Relaxed point defects in Li2MnWO6 (R3)

Each is one defect in a periodic cell, named by the atoms that it adds and removes. Nearby atoms may have rearranged, and its site needn't be the most stable one. Unless it was free, the lattice is the bulk crystal's, which may come from another functional.

One O vacancy (Li16Mn8O47W8), relaxed in r2SCAN+U:
79
Lattice="4.9855 8.6351 0 4.9855 -8.6351 0 0 5.7567 -8.7783" pbc="T T T"
Li 4.656 -2.057 -8.697
Li 7.189 2.289 -8.725
Li 4.669 6.591 -8.703
W 2.197 8.012 -8.083
W 4.678 3.744 -7.98
W 7.12 8.037 -8.036
W 4.672 12.325 -8.027
Li 4.653 0.818 -7.442
O 2.733 0.874 -7.06
O 8.05 3.478 -7.051
O 0.373 5.087 -7.116
O 8.111 6.787 -7.062
O 5.512 10.987 -7.149
O 5.618 -0.808 -7.028
O 7.72 0.832 -6.962
O 5.619 2.455 -6.981
O 3.134 3.48 -6.961
O 5.274 5.206 -7.004
O 3.149 6.797 -6.997
O 5.566 7.819 -7.039
Li 7.185 5.149 -6.477
Li 2.193 5.131 -6.433
Li 4.626 9.445 -6.434
Mn 4.648 -1.987 -5.858
Mn 2.094 2.281 -5.879
Mn 7.149 2.289 -5.833
Mn 4.678 6.605 -5.812
Li 7.163 -0.558 -5.237
O 6.581 3.764 -4.853
O 6.242 -2.215 -4.819
O 3.947 -0.231 -4.835
O 6.192 1.081 -4.756
O 8.7 2.067 -4.824
O 1.613 3.757 -4.827
O 3.726 5.375 -4.83
O 8.689 5.369 -4.828
O 6.235 6.415 -4.833
O 4.07 8.056 -4.838
O 6.176 9.699 -4.791
Li 4.698 -4.915 -4.317
Li 2.139 -0.523 -4.265
Li 4.764 3.878 -4.16
W 7.199 5.182 -3.662
W 2.157 5.223 -3.641
W 4.633 9.475 -3.618
W 4.81 0.65 -3.51
O 5.179 2.351 -2.784
O 3.151 3.89 -2.692
O 5.601 4.934 -2.674
O 5.243 -6.312 -2.624
O 5.587 -3.696 -2.629
O 2.796 -1.976 -2.647
O 7.781 -2.049 -2.569
O 5.623 -0.598 -2.554
O 8.081 0.614 -2.59
O 3.167 0.683 -2.559
O 8.135 3.927 -2.619
O 5.661 8.246 -2.639
Li 2.176 2.293 -2.152
Li 7.111 2.306 -2.086
Li 4.707 6.577 -2.046
Li 4.624 -2.157 -1.941
Mn 4.662 -4.921 -1.464
Mn 2.175 -0.611 -1.453
Mn 4.638 3.743 -1.51
Mn 7.207 -0.632 -1.407
O 4.053 5.178 -0.557
O 6.557 0.843 -0.479
O 3.695 2.505 -0.45
O 6.213 3.449 -0.527
O 6.189 6.752 -0.538
O 3.734 -6.13 -0.407
O 6.203 -5.118 -0.417
O 4.092 -3.487 -0.403
O 6.206 -1.848 -0.392
O 3.715 -0.844 -0.414
O 8.709 -0.802 -0.446
O 1.582 0.843 -0.439
Li 2.148 -3.515 -0.056
